Relaxed structures from a DFT study of these cases:
- Al vacancy in Al3Ir (P63/mmc)
- Ir vacancy in Al3Ir (P63/mmc)
- Al on Ir's site in Al3Ir (P63/mmc)
- Ir on Al's site in Al3Ir (P63/mmc)
- interstitial Ir in Al3Ir (P63/mmc)
- Ir on Al's site paired with interstitial Al in Al3Ir (P63/mmc)

They can include metastable forms and reference structures, such as a clean host or a free molecule. Learned potentials proposed many of the starting structures, and made any amorphous part.

A periodic cell (Al107Ir36), relaxed in r2SCAN:
143
Lattice="6.4076 -11.0984 0 -12.8153 0 0 0 0 -15.4911" pbc="T T T"
Al -4.273 -9.883 -14.884
Al -0.008 -9.863 -14.88
Al 4.277 -9.863 -14.88
Al -6.423 -6.159 -14.884
Al -2.123 -6.159 -14.884
Al 2.135 -6.171 -14.879
Al -8.541 -2.466 -14.879
Al -4.273 -2.475 -14.88
Al -0.005 -2.466 -14.879
Ir -6.406 -8.632 -13.562
Ir -2.14 -8.632 -13.562
Ir 2.135 -8.634 -13.562
Al -4.273 -7.4 -13.562
Al -0.001 -7.4 -13.562
Al 4.271 -7.4 -13.562
Ir -8.547 -4.933 -13.562
Ir -4.273 -4.937 -13.562
Ir 0.001 -4.933 -13.562
Al -6.409 -3.701 -13.562
Al -2.137 -3.701 -13.562
Al 2.135 -3.701 -13.562
Ir -10.681 -1.237 -13.562
Ir -6.409 -1.234 -13.562
Ir -2.137 -1.234 -13.562
Al -8.545 -0.001 -13.562
Al -4.273 -0.001 -13.562
Al -0.001 -0.001 -13.562
Al -4.273 -9.883 -12.24
Al -0.008 -9.863 -12.244
Al 4.277 -9.863 -12.244
Al -6.423 -6.159 -12.24
Al -2.123 -6.159 -12.24
Al 2.135 -6.171 -12.245
Al -8.541 -2.466 -12.245
Al -4.273 -2.475 -12.244
Al -0.005 -2.466 -12.245
Al -6.39 -8.623 -10.999
Al -2.156 -8.623 -10.999
Al 2.135 -8.64 -11.003
Al -4.273 -4.955 -10.999
Al -8.572 -4.918 -10.986
Al 0.026 -4.918 -10.986
Al -10.681 -1.266 -10.986
Al -6.403 -1.231 -11.003
Al -2.143 -1.231 -11.003
Ir -4.273 -9.862 -9.686
Ir 0 -9.867 -9.693
Ir 4.269 -9.867 -9.693
Al -0.001 -7.4 -9.707
Al 4.27 -7.4 -9.707
Ir -6.405 -6.17 -9.686
Ir -2.141 -6.169 -9.686
Ir 2.135 -6.17 -9.697
Al -6.409 -3.701 -9.707
Al -2.137 -3.7 -9.707
Ir -8.542 -2.466 -9.697
Ir -4.273 -2.466 -9.693
Ir -0.004 -2.466 -9.697
Al -8.545 -0.002 -9.707
Al -4.273 -0.001 -9.68
Al -0.001 -0.002 -9.707
Al -4.273 -7.4 -9.628
Al 2.135 -3.701 -9.595
Al -6.446 -8.655 -8.363
Al -2.1 -8.655 -8.363
Al 2.135 -8.626 -8.364
Al -4.273 -4.891 -8.363
Al -6.416 -1.238 -8.364
Al -2.13 -1.238 -8.364
Al -8.456 -4.985 -8.334
Al -0.089 -4.985 -8.334
Al -10.681 -1.133 -8.334
Al -0.008 -9.863 -7.12
Al 4.277 -9.863 -7.12
Al -4.273 -9.623 -7.083
Al -6.197 -6.289 -7.083
Al -2.348 -6.289 -7.083
Al 2.135 -6.149 -7.136
Al -8.561 -2.477 -7.136
Al -4.273 -2.475 -7.12
Al 0.015 -2.477 -7.136
Ir -6.482 -8.676 -5.816
Ir -2.064 -8.676 -5.816
Ir 2.135 -8.626 -5.816
Al -8.536 -7.366 -5.816
Al -0.01 -7.366 -5.816
Ir -8.579 -4.914 -5.816
Ir 0.032 -4.915 -5.817
Ir -4.273 -4.849 -5.816
Al -6.434 -3.725 -5.816
Al -2.112 -3.725 -5.816
Al 2.135 -3.701 -5.816
Ir -10.681 -1.273 -5.817
Ir -6.415 -1.238 -5.816
Ir -2.131 -1.238 -5.816
Al -12.783 -0.011 -5.816
Al -8.579 -0.011 -5.816
Al -4.273 -0.001 -5.816
Al -4.273 -9.622 -4.55
Al -6.198 -6.289 -4.55
Al -2.349 -6.289 -4.55
Al -0.008 -9.863 -4.513
Al 4.277 -9.863 -4.513
Al 2.135 -6.149 -4.497
Al -8.561 -2.477 -4.497
Al -4.273 -2.475 -4.513
Al 0.015 -2.477 -4.497
Al -6.446 -8.655 -3.27
Al -2.1 -8.655 -3.27
Al 2.135 -8.626 -3.269
Al -8.457 -4.985 -3.298
Al -0.09 -4.985 -3.299
Al -4.273 -4.891 -3.27
Al -6.415 -1.238 -3.269
Al -2.131 -1.238 -3.269
Al -10.681 -1.132 -3.299
Al -4.273 -7.4 -2.005
Al 2.135 -3.701 -2.038
Al -4.273 -0.001 -1.952
Ir -4.273 -9.861 -1.947
Ir 0 -9.867 -1.94
Ir 4.269 -9.867 -1.94
Al -0.001 -7.4 -1.926
Al 4.27 -7.4 -1.926
Ir -6.405 -6.17 -1.947
Ir -2.141 -6.17 -1.947
Ir 2.135 -6.17 -1.936
Al -6.409 -3.701 -1.926
Al -2.137 -3.7 -1.926
Ir -8.542 -2.466 -1.936
Ir -4.273 -2.466 -1.94
Ir -0.004 -2.466 -1.936
Al -8.545 -0.002 -1.926
Al -0.001 -0.002 -1.926
Al -6.39 -8.623 -0.633
Al -2.156 -8.623 -0.633
Al 2.135 -8.64 -0.629
Al -4.273 -4.955 -0.633
Al -8.572 -4.918 -0.647
Al 0.026 -4.918 -0.647
Al -10.681 -1.266 -0.647
Al -6.403 -1.231 -0.629
Al -2.143 -1.231 -0.629

A periodic cell (Al108Ir35), relaxed in r2SCAN:
143
Lattice="6.4076 -11.0984 0 -12.8153 0 0 0 0 -15.4911" pbc="T T T"
Al -4.268 -9.867 -14.888
Al -0.01 -9.874 -14.89
Al 4.288 -9.874 -14.89
Al -6.375 -6.15 -14.878
Al -2.162 -6.15 -14.879
Al 2.139 -6.152 -14.89
Al -8.54 -2.468 -14.888
Al -4.268 -2.502 -14.878
Al 0.004 -2.467 -14.888
Ir -6.397 -8.636 -13.567
Ir -2.14 -8.636 -13.567
Ir 2.139 -8.633 -13.567
Al -8.534 -7.397 -13.567
Al -4.268 -7.399 -13.567
Al -0.003 -7.397 -13.567
Ir -8.538 -4.927 -13.567
Ir -4.268 -4.934 -13.567
Ir 0.002 -4.927 -13.567
Al -10.676 -3.699 -13.567
Al -6.403 -3.702 -13.567
Al -2.134 -3.702 -13.567
Ir -10.676 -1.235 -13.567
Ir -6.409 -1.24 -13.567
Ir -2.127 -1.24 -13.567
Al -12.81 -0.003 -13.567
Al -8.542 -0.003 -13.567
Al -4.268 -0.009 -13.567
Al -6.375 -6.15 -12.256
Al -2.162 -6.15 -12.256
Al -4.268 -2.502 -12.256
Al -4.268 -9.867 -12.246
Al -0.01 -9.874 -12.244
Al 4.288 -9.874 -12.244
Al 2.14 -6.152 -12.244
Al -8.54 -2.467 -12.246
Al 0.004 -2.468 -12.246
Al -6.385 -8.606 -11.012
Al -2.151 -8.605 -11.013
Al 2.139 -8.633 -11.021
Al -8.506 -4.931 -11.012
Al -0.03 -4.932 -11.013
Al -6.389 -1.265 -11.012
Al -2.147 -1.265 -11.012
Al -10.676 -1.235 -11
Al -4.268 -4.934 -10.868
Al 2.139 -11.084 -9.704
Ir 0.001 -9.869 -9.683
Ir 4.279 -9.868 -9.683
Ir -4.268 -9.841 -9.687
Al 0.018 -7.408 -9.704
Al 4.262 -7.408 -9.704
Ir -6.447 -6.192 -9.736
Ir -2.089 -6.192 -9.736
Ir 2.14 -6.164 -9.683
Al -10.676 -3.693 -9.717
Ir -8.518 -2.48 -9.687
Ir -0.019 -2.481 -9.687
Ir -4.268 -2.418 -9.736
Al -12.805 -0.005 -9.717
Al -8.547 -0.005 -9.717
Al -4.268 -7.348 -9.574
Al -6.359 -3.727 -9.574
Al -2.177 -3.727 -9.574
Al -6.421 -8.658 -8.391
Al -2.115 -8.658 -8.391
Al 2.139 -8.633 -8.38
Al -8.57 -4.937 -8.391
Al 0.033 -4.937 -8.391
Al -6.417 -1.208 -8.391
Al -2.12 -1.207 -8.391
Al -10.676 -1.235 -8.345
Al -4.269 -4.934 -7.869
Al -6.48 -6.211 -7.188
Al -2.058 -6.21 -7.188
Al -4.268 -2.381 -7.188
Al 0.004 -9.866 -7.136
Al 4.275 -9.866 -7.136
Al -4.268 -9.791 -7.121
Al 2.139 -6.168 -7.136
Al -8.475 -2.505 -7.122
Al -0.062 -2.506 -7.122
Al 2.139 -11.083 -5.822
Ir -6.404 -8.614 -5.822
Ir -2.133 -8.614 -5.822
Ir 2.139 -8.633 -5.822
Al 0.018 -7.409 -5.822
Al 4.261 -7.409 -5.821
Al -4.268 -7.086 -5.821
Ir -8.524 -4.943 -5.821
Ir -0.013 -4.943 -5.822
Al -6.132 -3.858 -5.822
Al -2.405 -3.858 -5.821
Al -10.676 -3.69 -5.821
Ir -10.676 -1.235 -5.822
Ir -6.388 -1.244 -5.821
Ir -2.149 -1.244 -5.822
Al -12.802 -0.007 -5.822
Al -8.55 -0.007 -5.821
Al 0.004 -9.866 -4.507
Al 4.275 -9.866 -4.507
Al -4.268 -9.791 -4.522
Al -6.479 -6.211 -4.455
Al -2.057 -6.211 -4.456
Al 2.139 -6.168 -4.507
Al -8.474 -2.506 -4.522
Al -0.062 -2.505 -4.522
Al -4.268 -2.381 -4.455
Al -4.268 -4.934 -3.774
Al -6.421 -8.658 -3.252
Al -2.115 -8.658 -3.252
Al 2.139 -8.633 -3.263
Al -8.57 -4.937 -3.252
Al 0.033 -4.937 -3.253
Al -10.676 -1.235 -3.299
Al -6.417 -1.207 -3.252
Al -2.12 -1.207 -3.252
Al -4.269 -7.349 -2.069
Al -6.359 -3.727 -2.069
Al -2.177 -3.727 -2.069
Ir 0 -9.868 -1.96
Ir 4.278 -9.869 -1.96
Ir -4.268 -9.841 -1.956
Ir 2.139 -6.164 -1.96
Ir -8.518 -2.481 -1.957
Ir -0.019 -2.481 -1.956
Al 2.139 -11.084 -1.939
Al 0.017 -7.408 -1.939
Al 4.261 -7.408 -1.939
Ir -6.448 -6.192 -1.907
Ir -2.09 -6.192 -1.907
Al -10.676 -3.693 -1.926
Ir -4.268 -2.418 -1.907
Al -12.805 -0.005 -1.926
Al -8.547 -0.005 -1.926
Al -4.268 -4.934 -0.775
Al -6.385 -8.605 -0.63
Al -2.152 -8.606 -0.631
Al 2.139 -8.633 -0.622
Al -8.506 -4.931 -0.63
Al -0.03 -4.931 -0.631
Al -6.39 -1.265 -0.63
Al -2.147 -1.265 -0.63
Al -10.676 -1.235 -0.643

A periodic cell (Al109Ir35), relaxed in r2SCAN:
144
Lattice="6.4076 -11.0984 0 -12.8153 0 0 0 0 -15.4911" pbc="T T T"
Al -4.29 -9.876 -14.877
Al 4.38 -9.906 -14.939
Al -0.053 -9.796 -14.908
Al 2.055 -6.231 -14.94
Al -6.366 -6.102 -14.885
Al -8.46 -2.465 -14.911
Al -4.295 -2.547 -14.888
Al -0.046 -2.412 -14.913
Al -2.121 -6.178 -14.849
Al 4.272 -7.403 -13.656
Al -4.265 0.001 -13.687
Ir -6.401 -8.63 -13.579
Ir -2.141 -8.636 -13.563
Ir 2.133 -8.634 -13.596
Al -4.271 -7.399 -13.552
Ir -4.262 -4.934 -13.594
Ir 0.001 -4.935 -13.555
Al -2.13 -3.7 -13.592
Al 2.14 -3.708 -13.623
Ir -6.398 -1.236 -13.575
Ir -2.132 -1.238 -13.599
Al -8.538 -0.006 -13.583
Al -0.003 -7.404 -13.517
Ir -8.534 -4.932 -13.547
Al -6.4 -3.701 -13.509
Ir -10.675 -1.243 -13.543
Al -12.808 -0.002 -13.526
Al 0.02 -9.906 -12.267
Al 4.242 -9.848 -12.291
Al 2.176 -6.159 -12.291
Al -8.571 -2.462 -12.269
Al 0.019 -2.493 -12.269
Al -4.247 -2.422 -12.263
Al -4.244 -9.911 -12.232
Al -6.474 -6.192 -12.245
Al -2.105 -6.141 -12.225
Al -4.305 -4.939 -11.067
Al -6.392 -8.667 -11.025
Al -2.119 -8.634 -11.012
Al 2.121 -8.608 -11.04
Al -8.618 -4.871 -10.969
Al 0.112 -4.906 -10.981
Al -10.687 -1.332 -10.95
Al -6.428 -1.267 -11.023
Al -2.089 -1.217 -11.046
Al -4.269 -0.003 -9.762
Ir -4.27 -9.856 -9.684
Ir 0.002 -9.869 -9.708
Ir 4.279 -9.875 -9.725
Al -8.522 -7.402 -9.74
Al -4.263 -7.414 -9.681
Al -0.007 -7.397 -9.677
Ir -6.377 -6.176 -9.693
Ir -2.148 -6.172 -9.685
Ir 2.146 -6.221 -9.742
Al -6.411 -3.712 -9.656
Al -2.134 -3.708 -9.745
Ir -8.497 -2.452 -9.723
Ir -4.271 -2.474 -9.705
Ir -0.042 -2.46 -9.718
Al -12.796 -0.009 -9.673
Al -8.554 -0.004 -9.709
Al 2.138 -3.706 -9.291
Al -4.237 -4.924 -8.47
Al -2.136 -8.659 -8.375
Al 2.157 -8.66 -8.416
Al -6.422 -8.636 -8.387
Al -0.043 -4.917 -8.353
Al -6.378 -1.19 -8.405
Al -2.167 -1.232 -8.43
Al -8.57 -4.982 -8.333
Al -10.664 -1.254 -8.291
Al 4.267 -9.898 -7.153
Al 2.051 -6.234 -7.197
Al -8.399 -2.506 -7.167
Al -4.293 -9.812 -7.105
Al 0.025 -9.834 -7.131
Al -6.394 -6.167 -7.125
Al -2.106 -6.207 -7.081
Al -0.134 -2.464 -7.139
Al -4.269 -2.425 -7.104
Al -10.663 -3.7 -6.401
Ir -6.449 -8.643 -5.851
Ir 2.114 -8.585 -5.867
Al 4.241 -7.402 -5.89
Al -4.227 -4.942 -5.92
Ir -6.405 -1.232 -5.871
Ir -2.152 -1.195 -5.906
Al -8.53 -0.029 -5.86
Ir -2.118 -8.679 -5.842
Ir -8.487 -4.952 -5.802
Ir -0.009 -4.954 -5.824
Ir -10.677 -1.21 -5.77
Al -0.007 -0.012 -5.763
Al 2.127 -11.037 -5.692
Al -0.025 -7.401 -5.698
Al -6.388 -3.672 -5.481
Al -4.277 -7.468 -5.42
Al -2.08 -3.617 -5.334
Al 2.179 -6.028 -4.575
Al -4.201 -9.929 -4.472
Al 0.027 -9.935 -4.485
Al 4.215 -9.84 -4.512
Al 0.278 -2.599 -4.523
Al -8.745 -2.532 -4.546
Al -6.523 -6.284 -4.45
Al -2.244 -6.109 -4.355
Al -4.232 -2.171 -4.394
Al -4.589 -4.694 -3.373
Al -1.886 -1.2 -3.363
Al -6.415 -8.758 -3.289
Al -2.035 -8.63 -3.274
Al 2.103 -8.535 -3.32
Al 0.009 -5.041 -3.268
Al -6.55 -1.316 -3.292
Al -8.52 -4.917 -3.241
Al -10.691 -1.186 -3.204
Al -4.254 -7.306 -2.449
Al -2.197 -3.733 -2.375
Al -4.248 -0.04 -2.442
Ir 0.009 -9.876 -1.951
Ir 4.306 -9.876 -1.974
Al -8.525 -7.422 -1.989
Ir 2.169 -6.168 -1.988
Al 2.107 -3.72 -1.98
Ir -8.615 -2.451 -1.961
Ir 0.005 -2.469 -1.963
Al -2.132 -11.078 -1.896
Ir -4.27 -9.844 -1.935
Ir -2.035 -6.215 -1.863
Ir -6.435 -6.127 -1.92
Ir -4.346 -2.509 -1.895
Al 0.058 -7.428 -1.826
Al -6.49 -3.668 -1.799
Al -12.799 -0.002 -1.8
Al 2.192 -8.81 -0.683
Al -2.254 -8.565 -0.657
Al -6.303 -8.518 -0.671
Al -4.174 -5.002 -0.744
Al -2.271 -1.282 -0.728
Al -6.254 -1.116 -0.658
Al -8.601 -4.988 -0.61
Al -0.095 -4.859 -0.646
Al -10.651 -1.275 -0.597

A periodic cell (Al107Ir37), relaxed in r2SCAN:
144
Lattice="6.4076 -11.0984 0 -12.8153 0 0 0 0 -15.4911" pbc="T T T"
Al -4.274 -9.873 -14.887
Al -0.038 -9.884 -14.902
Al 4.305 -9.884 -14.902
Al -6.369 -6.141 -14.863
Al -2.179 -6.141 -14.863
Al 2.134 -6.122 -14.902
Al -8.555 -2.459 -14.888
Al -4.274 -2.511 -14.863
Al 0.006 -2.46 -14.887
Al 2.133 -11.096 -13.588
Ir -6.408 -8.635 -13.552
Ir -2.141 -8.635 -13.551
Al -4.274 -7.401 -13.567
Al -0.002 -7.397 -13.588
Al 4.269 -7.397 -13.588
Ir -8.549 -4.926 -13.552
Ir -4.274 -4.931 -13.586
Ir 0.001 -4.926 -13.551
Al -6.413 -3.696 -13.568
Al -2.135 -3.696 -13.567
Ir -10.682 -1.231 -13.574
Ir -6.416 -1.231 -13.552
Ir -2.133 -1.231 -13.552
Ir 2.133 -8.63 -13.549
Al 2.133 -3.695 -13.547
Al -8.549 0.001 -13.548
Al 0 0.001 -13.548
Al 0.004 -9.859 -12.253
Al 4.263 -9.859 -12.253
Al -6.429 -6.174 -12.259
Al -2.119 -6.175 -12.258
Al 2.133 -6.172 -12.253
Al -4.275 -2.443 -12.259
Al -4.275 -9.857 -12.243
Al -8.54 -2.468 -12.244
Al -0.008 -2.467 -12.243
Al -4.274 -4.931 -11.072
Al -6.42 -8.634 -11.001
Al -2.13 -8.635 -11.001
Al 2.133 -8.63 -10.998
Al -8.556 -4.936 -11.001
Al 0.006 -4.936 -11.001
Al -10.682 -1.232 -11.004
Al -6.41 -1.22 -11.002
Al -2.14 -1.221 -11.001
Al -2.138 -11.096 -9.674
Al 2.133 -11.092 -9.687
Al 6.404 -11.096 -9.675
Ir -4.275 -9.861 -9.685
Ir -0.001 -9.862 -9.681
Ir 4.267 -9.862 -9.681
Al -4.275 -7.398 -9.711
Al 0 -7.399 -9.687
Al 4.266 -7.399 -9.687
Ir -6.42 -6.169 -9.727
Ir -2.129 -6.169 -9.726
Ir 2.133 -6.165 -9.681
Al -6.412 -3.696 -9.714
Al -2.138 -3.697 -9.712
Al 2.133 -3.698 -9.673
Ir -8.545 -2.465 -9.686
Ir -4.275 -2.453 -9.727
Ir -0.005 -2.465 -9.685
Al -4.276 -4.929 -8.518
Al -6.41 -8.613 -8.361
Al -2.139 -8.612 -8.36
Al 2.133 -8.63 -8.359
Al -8.53 -4.939 -8.361
Al -0.019 -4.939 -8.36
Al -10.683 -1.23 -8.361
Al -6.396 -1.241 -8.361
Al -2.153 -1.24 -8.361
Al -0.004 -9.864 -7.122
Al 4.27 -9.864 -7.122
Al -4.274 -9.847 -7.117
Al 2.133 -6.162 -7.122
Al -6.37 -6.142 -7.12
Al -2.18 -6.14 -7.12
Al -8.535 -2.471 -7.118
Al -4.274 -2.51 -7.12
Al -0.016 -2.472 -7.117
Ir -4.277 -4.929 -6.159
Ir -6.404 -8.643 -5.81
Ir -2.145 -8.643 -5.809
Ir 2.133 -8.63 -5.812
Al -8.513 -7.377 -5.789
Al -4.275 -7.361 -5.765
Al -0.036 -7.378 -5.789
Ir -8.556 -4.918 -5.81
Ir 0.005 -4.919 -5.809
Al -10.683 -3.69 -5.8
Al -6.383 -3.713 -5.772
Al -2.169 -3.715 -5.767
Ir -10.682 -1.231 -5.826
Ir -6.426 -1.229 -5.81
Ir -2.124 -1.23 -5.81
Al -12.811 -0.002 -5.801
Al -8.553 -0.001 -5.8
Al -4.275 -0.037 -5.788
Al 0.002 -9.86 -4.505
Al 4.265 -9.861 -4.505
Al -4.275 -9.832 -4.489
Al 2.133 -6.17 -4.505
Al -8.52 -2.479 -4.489
Al -0.03 -2.479 -4.489
Al -6.26 -6.075 -4.406
Al -2.287 -6.077 -4.405
Al -4.276 -2.64 -4.406
Al -6.458 -8.618 -3.257
Al -2.09 -8.619 -3.256
Al 2.134 -8.631 -3.255
Al -8.56 -4.977 -3.257
Al 0.012 -4.978 -3.256
Ir -4.272 -4.933 -3.283
Al -10.682 -1.231 -3.274
Al -6.377 -1.196 -3.257
Al -2.173 -1.196 -3.257
Al -4.274 -7.297 -2.189
Al -6.322 -3.749 -2.188
Al -2.225 -3.748 -2.19
Ir 0.002 -9.861 -1.95
Ir 4.265 -9.861 -1.95
Ir -4.274 -9.843 -1.954
Ir 2.134 -6.168 -1.95
Ir -8.527 -2.475 -1.955
Ir -0.02 -2.475 -1.954
Al -2.132 -11.093 -1.928
Al 2.133 -11.055 -1.908
Al 6.399 -11.093 -1.929
Al 0.034 -7.418 -1.908
Al 4.233 -7.418 -1.909
Al 2.134 -3.705 -1.928
Ir -6.518 -6.227 -1.832
Ir -2.03 -6.227 -1.831
Ir -4.273 -2.34 -1.832
Al -4.274 -4.931 -0.751
Al -6.352 -8.58 -0.638
Al -2.196 -8.58 -0.637
Al 2.134 -8.63 -0.605
Al -8.473 -4.906 -0.638
Al -0.075 -4.906 -0.637
Al -6.395 -1.307 -0.638
Al -2.153 -1.307 -0.638
Al -10.682 -1.231 -0.648

A periodic cell (Al107Ir37), relaxed in r2SCAN:
144
Lattice="6.4076 -11.0984 0 -12.8153 0 0 0 0 -15.4911" pbc="T T T"
Al -4.271 -9.941 -14.868
Al -0.039 -9.841 -14.854
Al 4.313 -9.841 -14.854
Al 2.136 -6.191 -14.871
Al -6.473 -6.126 -14.868
Al -2.069 -6.126 -14.868
Al -8.519 -2.452 -14.871
Al -4.271 -2.511 -14.854
Al -0.022 -2.451 -14.871
Al -4.271 -7.398 -13.616
Ir -8.549 -4.929 -13.569
Ir 0.007 -4.927 -13.569
Al -10.678 -3.698 -13.611
Ir -10.678 -1.239 -13.569
Al -4.271 0.001 -13.563
Ir -6.405 -8.63 -13.532
Ir -2.137 -8.63 -13.533
Ir 2.136 -8.627 -13.542
Al -8.543 -7.395 -13.518
Al 0.001 -7.394 -13.517
Ir -4.271 -4.934 -13.532
Al -6.41 -3.7 -13.517
Al -2.132 -3.699 -13.518
Ir -6.41 -1.235 -13.542
Ir -2.131 -1.234 -13.542
Al -12.812 0 -13.517
Al -8.544 -0.001 -13.518
Al -0.008 -9.859 -12.213
Al 4.282 -9.859 -12.213
Al -4.27 -9.821 -12.237
Al -6.37 -6.187 -12.237
Al -2.173 -6.186 -12.237
Al 2.137 -6.134 -12.235
Al -8.569 -2.48 -12.235
Al -4.271 -2.475 -12.213
Al 0.027 -2.48 -12.235
Al 2.137 -8.604 -10.981
Al -8.503 -4.955 -11.003
Al -0.039 -4.954 -11.004
Al -10.678 -1.186 -11.003
Al -6.431 -1.246 -10.981
Al -2.112 -1.246 -10.981
Al -6.371 -8.611 -10.919
Al -2.171 -8.61 -10.919
Al -4.271 -4.973 -10.919
Al -10.678 -3.698 -9.755
Ir -4.271 -9.919 -9.721
Ir 0.023 -9.876 -9.679
Ir 4.251 -9.877 -9.679
Ir 2.137 -6.173 -9.693
Ir -6.455 -6.137 -9.721
Ir -2.087 -6.137 -9.721
Ir -8.536 -2.46 -9.693
Ir -0.007 -2.461 -9.693
Ir -4.271 -2.44 -9.679
Al -4.271 0.001 -9.725
Al -2.122 -11.081 -9.624
Al 6.395 -11.082 -9.624
Al -0.006 -7.417 -9.624
Al 4.28 -7.417 -9.624
Al -6.387 -3.695 -9.624
Al -2.156 -3.695 -9.624
Al -4.271 -7.398 -9.409
Al -8.566 -4.918 -8.389
Al 0.024 -4.918 -8.389
Al -10.678 -1.258 -8.389
Al 2.137 -8.676 -8.342
Al -6.331 -8.587 -8.253
Al -2.211 -8.587 -8.253
Al -4.271 -5.019 -8.253
Al -6.368 -1.209 -8.341
Al -2.174 -1.21 -8.341
Al -4.27 -9.937 -7.052
Al -0.051 -9.834 -7.109
Al 4.325 -9.834 -7.109
Al 2.136 -6.203 -7.128
Al -6.47 -6.128 -7.052
Al -2.072 -6.127 -7.052
Al -4.271 -2.525 -7.109
Al -8.509 -2.446 -7.128
Al -0.032 -2.446 -7.128
Ir -4.271 -7.397 -6.808
Al 2.137 -11.097 -5.881
Ir -8.612 -4.892 -5.866
Ir 0.07 -4.892 -5.866
Al -10.679 -3.698 -5.91
Ir -10.678 -1.312 -5.865
Ir 2.136 -8.624 -5.792
Ir -6.413 -1.236 -5.792
Ir -2.129 -1.235 -5.792
Ir -6.573 -8.726 -5.714
Ir -1.969 -8.727 -5.714
Al -8.55 -7.345 -5.711
Al 0.007 -7.345 -5.711
Ir -4.271 -4.739 -5.714
Al -6.456 -3.719 -5.711
Al -2.086 -3.718 -5.711
Al -12.772 -0.03 -5.711
Al -8.585 -0.031 -5.711
Al 0.052 -9.894 -4.503
Al 4.221 -9.893 -4.503
Al -4.271 -9.005 -4.513
Al -5.663 -6.594 -4.513
Al -2.879 -6.594 -4.513
Al 2.136 -6.076 -4.48
Al -8.62 -2.51 -4.48
Al 0.078 -2.509 -4.48
Al -4.271 -2.406 -4.503
Al -8.335 -5.052 -3.349
Al -0.207 -5.051 -3.349
Al -10.679 -0.993 -3.349
Al -6.548 -8.713 -3.191
Al -1.993 -8.713 -3.191
Al 2.136 -8.572 -3.248
Al -4.271 -4.768 -3.191
Al -6.458 -1.262 -3.248
Al -2.084 -1.261 -3.248
Al -4.271 -7.398 -2.253
Al -10.678 -3.698 -2.148
Al -4.271 0.001 -1.995
Ir -4.271 -9.882 -1.903
Ir 0.016 -9.872 -1.909
Ir 4.258 -9.873 -1.909
Al 0.004 -7.394 -1.867
Al 4.269 -7.395 -1.867
Ir -6.423 -6.156 -1.903
Ir -2.12 -6.155 -1.903
Ir 2.137 -6.171 -1.922
Al -6.412 -3.697 -1.867
Al -2.131 -3.696 -1.867
Ir -8.537 -2.461 -1.922
Ir -0.005 -2.462 -1.922
Ir -4.271 -2.448 -1.909
Al -8.543 -0.003 -1.867
Al 0.002 -0.004 -1.867
Al -8.614 -4.891 -0.674
Al 0.071 -4.89 -0.674
Al -10.678 -1.314 -0.674
Al 2.137 -8.677 -0.609
Al -6.302 -8.57 -0.603
Al -2.24 -8.57 -0.604
Al -4.271 -5.052 -0.603
Al -6.367 -1.209 -0.609
Al -2.175 -1.209 -0.609
